Relaxed surfaces of Ba16OsTiW6O40 (Cm)

Miller indices refer to the conventional cell with roughly a = 15.0 Å, b = 11.5 Å, c = 11.5 Å, beta = 90.1°. A slab's termination, or an adsorbate's site, needn't be the most stable one. Unless it was free, the lattice is the bulk crystal's, which may come from another functional.

A (001) slab (16 Ba, 40 O, 1 Os, 1 Ti and 6 W atoms), relaxed in r2SCAN with the first 28 atoms held:
64
Lattice="9.4105 0 0 -2.3822 9.104 0 0 0 26.4828" pbc="T T F"
W 0.736 3.084 11.137
W 4.231 7.612 11.137
Ba 3.667 0.789 11.327
Ba 7.193 5.357 11.327
O 5.168 3.275 11.419
O -0.752 7.845 11.406
O 6.605 0.26 11.697
O 8.449 2.648 11.697
O 0.718 4.826 11.702
O 2.541 7.188 11.702
O 1.616 2.383 12.619
O 5.132 6.937 12.619
Ba 9.286 0.096 12.813
Ba 3.421 4.624 12.871
Ba 6.325 2.382 13.643
Ba 0.513 6.869 13.667
O 4.564 0.187 13.881
O 8.003 4.641 13.881
O 1.879 0.419 14.802
O 3.716 2.542 14.811
O 5.51 4.866 14.811
O 7.099 7.18 14.802
O 8.123 0.994 15.101
O 2.22 5.551 15.061
Ba 0.763 3.197 15.175
Ba 4.129 7.557 15.175
W 3.556 0.765 15.345
W 7.188 5.471 15.345
Ba 2.053 2.053 8.093
Ba 5.562 6.599 8.093
O 3.598 4.487 8.177
O -2.307 9.046 8.165
O 4.588 2.012 9.044
O 6.243 4.156 9.044
O -1.311 6.569 9.03
O 0.341 8.71 9.03
O 0.271 3.45 9.33
O 3.759 7.968 9.33
Ba 7.459 1.507 9.447
Ba 1.557 6.063 9.432
W 4.555 3.748 9.622
W -1.349 8.306 9.606
O 0.929 1.117 10.395
O 2.682 3.367 10.413
O 4.45 5.657 10.413
O 6.183 7.922 10.395
O -0.4 5.654 16.047
O 1.457 8.06 16.047
O 5.779 1.088 16.147
O 7.439 3.238 16.147
Os 7.489 1.483 16.836
Ti 1.61 6.022 16.909
Ba 4.28 3.961 17.023
O 3.275 1.248 17.15
O 6.65 5.62 17.15
Ba -1.31 8.276 17.137
O -0.224 1.786 17.405
O 5.243 8.868 17.405
O 1.576 4.283 17.457
O 3.284 6.495 17.457
O 6.689 2.101 18.345
O 0.556 6.836 18.339
Ba -0.767 4.468 18.413
Ba 2.511 8.715 18.413

A (010) slab (32 Ba, 80 O, 2 Os, 2 Ti and 12 W atoms), relaxed in r2SCAN with the first 84 atoms held:
128
Lattice="11.5022 0 0 0.0236 14.898 0 0 0 30.1152" pbc="T T F"
O 9.293 0.208 12.182
Ba 6.654 1.065 12.182
W 10.754 1.352 12.182
O 1.054 2.07 12.182
Ba 3.28 3.527 12.182
O 8.022 4.098 12.182
Os 6.459 5.02 12.182
Ba 10.591 5.066 12.182
O 4.741 5.797 12.182
Ba 2.456 7.27 12.182
O 9.259 7.621 12.182
W 10.757 8.749 12.182
Ba 6.832 8.878 12.182
O 1.053 9.489 12.182
Ba 3.315 11.083 12.182
O 8.016 11.318 12.182
Ba 10.517 12.5 12.182
Ti 6.616 12.562 12.182
O 4.714 13.237 12.182
Ba 2.525 14.758 12.182
O 5.809 3.846 13.512
O 7.008 6.166 13.484
O 0.012 0.021 13.632
O 10.184 2.424 13.554
O 0.015 7.436 13.609
O 10.189 9.823 13.559
O 7.142 13.57 13.621
O 4.445 1.363 13.651
O 1.337 5.05 13.691
O 4.446 8.655 13.662
O 5.735 11.07 13.732
O 1.353 12.497 13.674
Ba 8.232 11.347 14.929
Ba 4.827 13.522 14.936
Ba 9.034 0.155 15.004
O 6.786 1.677 14.951
O 3.518 3.475 14.996
Ba 0.974 9.849 15.048
W 4.992 9.77 14.961
O 10.487 12.855 15.046
W 0.79 13.576 15.042
Ba 0.962 2.4 15.067
O 10.475 5.406 15.069
W 0.778 6.127 15.073
O 2.261 7.251 15.056
Ba 9.045 7.604 15.111
O 3.53 10.924 15.12
O 2.273 14.7 15.059
W 4.98 2.321 15.155
Ba 8.22 3.898 15.186
Ba 4.815 6.073 15.179
O 6.798 9.126 15.165
O 5.723 3.621 16.383
O 1.341 5.048 16.441
O 1.348 12.499 16.424
O 4.435 1.206 16.453
O 7.131 6.121 16.494
O 0.024 7.47 16.483
O 4.456 8.812 16.465
O 0.027 14.885 16.506
O 10.177 2.374 16.556
O 10.196 9.873 16.561
O 5.821 11.295 16.603
O 7.02 13.615 16.632
O 9.247 0.172 17.933
W 10.745 1.3 17.933
Ba 6.82 1.429 17.933
O 1.041 2.04 17.933
Ba 3.304 3.634 17.933
O 8.004 3.869 17.933
Ti 6.604 5.113 17.933
Ba 10.506 5.051 17.933
O 4.702 5.788 17.933
Ba 2.513 7.31 17.933
O 9.305 7.657 17.933
Ba 6.666 8.514 17.933
W 10.766 8.801 17.933
O 1.066 9.519 17.933
Ba 3.292 10.976 17.933
O 8.034 11.546 17.933
Os 6.471 12.469 17.933
Ba 10.603 12.515 17.933
O 4.753 13.246 17.933
Ba 2.467 14.719 17.933
O 0.098 0.21 7.989
O 4.456 7.887 8.004
O 4.8 10.71 8.165
Ba 0.933 2.344 9.011
W 4.986 9.149 9.058
O 10.649 12.993 9.342
W 0.729 13.981 9.314
O 6.738 8.868 9.413
O 1.956 12.688 9.402
Ba 4.766 12.89 9.39
Ba 8.953 0.036 9.505
O 2.165 0.421 9.601
Ba 8.281 10.864 9.634
O 10.352 2.168 10.577
O 4.03 8.991 10.593
O 7.142 13.744 10.624
O 6.896 6.028 10.839
O 5.805 11.26 10.803
O 10.195 9.908 10.871
O 0.149 14.639 10.968
O 5.682 3.61 11.088
O 0.108 7.208 11.158
O 5.694 11.059 19.027
O 0.119 14.657 18.957
O 0.137 7.19 19.148
O 10.183 2.459 19.244
O 5.794 3.811 19.312
O 6.908 13.477 19.276
O 4.018 1.542 19.523
O 7.13 6.296 19.492
O 10.364 9.617 19.538
Ba 8.269 3.415 20.481
O 2.177 7.87 20.514
Ba 8.964 7.485 20.61
O 6.726 1.419 20.702
O 1.944 5.239 20.713
Ba 4.754 5.441 20.725
O 10.637 5.544 20.773
W 0.717 6.532 20.801
W 4.974 1.7 21.057
Ba 0.945 9.793 21.104
O 4.788 3.261 21.95
O 4.444 0.438 22.111
O 0.11 7.659 22.126

A (001) slab (16 Ba, 40 O, 1 Os, 1 Ti and 6 W atoms), relaxed in r2SCAN with the first 28 atoms held:
64
Lattice="9.4105 0 0 -2.3822 9.104 0 0 0 26.5293" pbc="T T F"
Os 7.496 1.478 11.076
Ti 1.673 5.973 11.221
Ba 4.365 3.895 11.278
O 3.158 1.33 11.409
O 6.541 5.712 11.409
Ba -1.243 8.224 11.443
O -0.212 1.807 11.624
O 5.226 8.851 11.624
O 1.592 4.218 11.746
O 3.351 6.496 11.746
O 6.768 2.04 12.641
O 0.69 6.732 12.623
Ba -0.965 4.54 12.839
Ba 2.392 8.888 12.839
Ba 1.924 2.215 13.659
Ba 5.373 6.682 13.659
O 3.69 4.416 13.918
O -2.234 8.99 13.872
O 4.607 1.975 14.806
O 6.284 4.147 14.806
O -1.332 6.554 14.799
O 0.351 8.733 14.799
O 0.16 3.523 15.092
Ba 1.629 6.007 15.123
O 3.66 8.058 15.092
Ba 7.538 1.446 15.209
W 4.598 3.715 15.377
W -1.34 8.299 15.369
Ba 6.128 2.534 8.077
Ba 0.395 6.96 8.149
O 4.685 0.146 8.188
O 8.073 4.535 8.188
O 1.948 0.427 9.014
O 7.108 7.112 9.014
O 3.711 2.538 9.071
O 5.513 4.871 9.071
O 2.114 5.633 9.329
O 8.013 1.079 9.356
Ba 0.864 3.202 9.464
Ba 4.149 7.457 9.464
W 3.604 0.765 9.607
W 7.201 5.424 9.607
O -0.439 5.682 10.371
O 1.421 8.091 10.371
O 5.709 1.168 10.472
O 7.344 3.285 10.472
O 0.836 1.142 16.102
O 2.637 3.411 16.112
O 4.396 5.689 16.112
O 6.136 8.006 16.102
W 0.755 3.06 16.893
W 4.259 7.599 16.893
Ba 3.735 0.736 17.061
Ba 7.262 5.304 17.061
O 5.054 3.363 17.184
O -0.857 7.926 17.166
O 6.6 0.234 17.47
O 8.473 2.66 17.47
O 0.726 4.796 17.462
O 2.573 7.188 17.462
O 1.7 2.307 18.338
O 5.226 6.876 18.338
Ba 9.141 0.208 18.417
Ba 3.254 4.753 18.408

A (201) slab (32 Ba, 80 O, 2 Os, 2 Ti and 12 W atoms), relaxed in r2SCAN with the first 55 atoms held:
128
Lattice="11.5013 0 0 5.7506 13.7135 0 0 0 27.5367" pbc="T T F"
Ti 5.751 4.266 11.344
O 2.813 0.785 11.645
O 8.688 0.785 11.645
Ba 11.501 0.614 11.818
O 11.501 11.639 11.785
O 5.751 11.666 11.803
Ba 5.751 0.692 11.895
O 4.312 5.256 11.904
O 7.189 5.256 11.904
O 10.2 5.178 12.008
O 12.803 5.178 12.008
O 5.751 7.916 12.012
O 11.501 7.858 12.008
Ba 8.572 7.669 12.109
Ba 14.43 7.669 12.109
W 11.501 9.728 12.14
Ba 8.636 11.769 12.131
Ba 14.367 11.769 12.131
W 5.751 9.764 12.18
O 5.751 3.036 12.944
O 11.501 3.074 12.93
Ba 2.997 3.286 13.122
Ba 8.505 3.286 13.122
O 10.125 9.834 13.351
O 12.878 9.834 13.351
O 4.379 9.867 13.389
O 7.122 9.867 13.389
O 10.01 13.525 14.148
O 12.993 13.525 14.148
Ba 5.751 6.165 14.165
O 7.259 13.523 14.152
O 15.743 13.523 14.152
Ba 11.501 6.502 14.381
O 2.982 6.608 14.608
O 8.519 6.608 14.608
Ba 5.751 2.024 15.41
Ba 11.501 1.955 15.408
Ba 5.751 11.645 15.386
Ba 11.501 11.564 15.42
W 8.641 13.639 15.36
W 14.361 13.639 15.36
O 2.874 1.781 15.497
O 8.628 1.781 15.497
O 10.021 4.379 15.49
O 12.981 4.379 15.49
O 4.282 4.472 15.616
O 7.219 4.472 15.616
Ba 8.755 9.019 15.693
Ba 14.248 9.019 15.693
O 8.637 11.732 15.734
O 14.365 11.732 15.734
O 11.501 8.822 15.787
O 5.751 8.961 15.969
W 2.778 5.442 16.129
W 8.723 5.442 16.129
O 4.291 9.508 7.974
O 7.21 9.508 7.974
O 10.019 9.495 7.958
O 12.983 9.495 7.958
Ba 11.501 2.318 8.307
Ba 5.751 2.479 8.359
O 2.739 2.584 8.419
O 8.763 2.584 8.419
Ba 11.501 11.552 9.043
W 8.619 9.592 9.076
W 14.384 9.592 9.076
Ba 5.751 11.574 9.069
O 4.304 0.339 9.245
O 7.197 0.339 9.245
Ba 5.751 7.71 9.315
Ba 11.501 7.745 9.28
O 1.412 0.461 9.386
O 10.089 0.461 9.386
O 5.751 4.826 9.448
O 8.636 11.4 9.386
O 14.366 11.4 9.386
O 8.618 7.617 9.488
O 14.385 7.617 9.488
Ba 3 4.944 9.582
Ba 8.501 4.944 9.582
O 11.501 4.902 9.675
W 2.962 1.338 9.858
W 8.539 1.338 9.858
O 4.228 2.734 10.559
O 7.273 2.734 10.559
O 1.317 2.924 10.708
O 10.184 2.924 10.708
O 4.33 9.633 10.681
O 7.171 9.633 10.681
O 10.1 9.598 10.654
O 12.903 9.598 10.654
Os 11.501 4.101 11.371
O 1.453 0.049 16.834
O 10.049 0.049 16.834
O 9.939 6.751 16.821
O 13.063 6.751 16.821
O 4.277 0.069 16.857
O 7.224 0.069 16.857
O 4.4 6.942 16.962
O 7.101 6.942 16.962
Os 5.751 8.198 17.623
Ti 11.501 8.441 17.64
Ba 5.751 4.739 17.922
O 2.903 4.805 17.939
O 8.598 4.805 17.939
O 11.501 2.039 18.031
O 5.751 2.076 18.035
Ba 11.501 4.789 18.007
O 9.968 9.306 18.113
O 13.035 9.306 18.113
O 5.751 11.945 18.113
O 11.501 12.024 18.146
Ba 2.851 1.939 18.224
Ba 8.65 1.939 18.224
O 4.427 9.232 18.232
O 7.074 9.232 18.232
W 11.501 0.043 18.429
W 5.751 0.118 18.457
Ba 8.7 11.797 18.467
Ba 14.302 11.797 18.467
O 11.501 7.089 19.082
O 5.751 7.143 19.155
Ba 8.82 7.341 19.166
Ba 14.183 7.341 19.166
O 1.403 0.137 19.539
O 10.098 0.137 19.539
O 4.346 0.198 19.564
O 7.156 0.198 19.564

A (100) slab (32 Ba, 80 O, 2 Os, 2 Ti and 12 W atoms), relaxed in r2SCAN with the first 64 atoms held:
128
Lattice="11.5013 0 0 0 11.5022 0 0 0 31.8161" pbc="T T F"
O 5.751 1.029 12.341
O 0 1.042 12.371
W 2.972 4.968 12.622
W 8.529 4.968 12.622
Ba 2.885 0.95 12.702
Ba 8.616 0.95 12.702
O 1.371 10.173 12.725
O 4.374 10.165 12.675
O 7.127 10.165 12.675
O 10.13 10.173 12.725
Ba 0 3.268 13.828
O 2.813 3.506 13.776
O 8.688 3.506 13.776
Ba 5.751 3.292 13.935
O 4.2 5.712 13.923
O 7.301 5.712 13.923
O 1.33 5.797 14.147
O 10.171 5.797 14.147
O 5.751 7.992 14.17
Ba 3.004 8.208 14.199
Ba 8.497 8.208 14.199
O 0 8.01 14.399
O 4.259 1.329 15.349
O 7.242 1.329 15.349
Os 0 6.447 15.321
O 1.509 1.325 15.351
O 9.993 1.325 15.351
Ti 5.751 6.592 15.414
Ba 5.751 10.494 15.352
Ba 0 10.58 15.367
O 2.886 10.464 15.707
O 8.615 10.464 15.707
O 0 4.729 16.098
O 5.751 4.69 16.089
W 2.89 0.766 16.429
W 8.611 0.766 16.429
Ba 2.997 4.804 16.375
Ba 8.505 4.804 16.375
O 4.312 7.119 16.422
O 7.189 7.119 16.422
O 1.301 6.997 16.467
O 10.2 6.997 16.467
O 2.874 2.249 17.552
O 8.628 2.249 17.552
Ba 0 2.444 17.571
Ba 5.751 2.501 17.611
O 1.427 0.004 17.737
O 10.074 0.004 17.737
O 4.301 0.012 17.771
O 7.201 0.012 17.771
Ba 2.929 9.034 17.905
Ba 8.572 9.034 17.905
O 0 9.247 17.922
O 5.751 9.293 17.958
Ba 5.751 6.654 18.815
O 1.48 4.435 18.956
O 10.021 4.435 18.956
W 0 10.745 19.05
O 4.282 4.445 19.113
O 7.219 4.445 19.113
W 5.751 10.754 19.102
Ba 0 6.82 19.179
O 2.982 6.786 19.427
O 8.519 6.786 19.427
O 1.442 1.428 8.024
O 4.285 1.416 7.998
O 7.216 1.416 7.998
O 10.059 1.428 8.024
Ba 0 10.723 8.116
Ba 5.751 10.715 8.098
O 2.853 10.541 8.307
O 8.648 10.541 8.307
W 2.869 0.849 8.937
W 8.633 0.849 8.937
Ba 5.751 2.55 10.052
Ba 0 2.599 10.106
O 2.872 2.098 10.287
O 8.629 2.098 10.287
O 1.373 11.427 10.328
O 4.381 11.431 10.291
O 7.121 11.431 10.291
O 10.129 11.427 10.328
O 0 9.133 10.52
O 5.751 9.137 10.478
Ba 2.865 9.194 10.525
Ba 8.637 9.194 10.525
O 4.292 4.423 11.547
O 7.21 4.423 11.547
W 0 10.762 11.629
W 5.751 10.766 11.594
O 1.42 4.496 11.722
O 10.081 4.496 11.722
Ba 0 6.742 11.839
Ba 5.751 6.824 11.906
O 2.788 6.812 11.964
O 8.714 6.812 11.964
O 0 1.066 19.787
O 5.751 1.092 19.813
Ba 2.87 0.984 19.93
Ba 8.631 0.984 19.93
W 2.801 4.995 20.09
W 8.7 4.995 20.09
O 1.405 10.198 20.072
O 4.347 10.215 20.121
O 7.155 10.215 20.121
O 10.097 10.198 20.072
O 2.875 3.393 21.199
O 8.627 3.393 21.199
Ba 5.751 3.455 21.236
Ba 0 3.468 21.334
O 1.571 5.676 21.378
O 9.93 5.676 21.378
O 5.751 7.777 21.432
O 0 7.887 21.49
O 4.341 5.659 21.568
O 7.161 5.659 21.568
Ba 2.619 8.332 21.723
Ba 8.882 8.332 21.723
Os 5.751 6.539 22.705
Ti 0 6.646 22.907
O 0 4.739 23.468
O 5.751 4.887 23.537
Ba 2.697 5.032 23.709
Ba 8.805 5.032 23.709
O 1.511 7.164 23.741
O 4.446 7.208 23.689
O 7.055 7.208 23.689
O 9.99 7.164 23.741
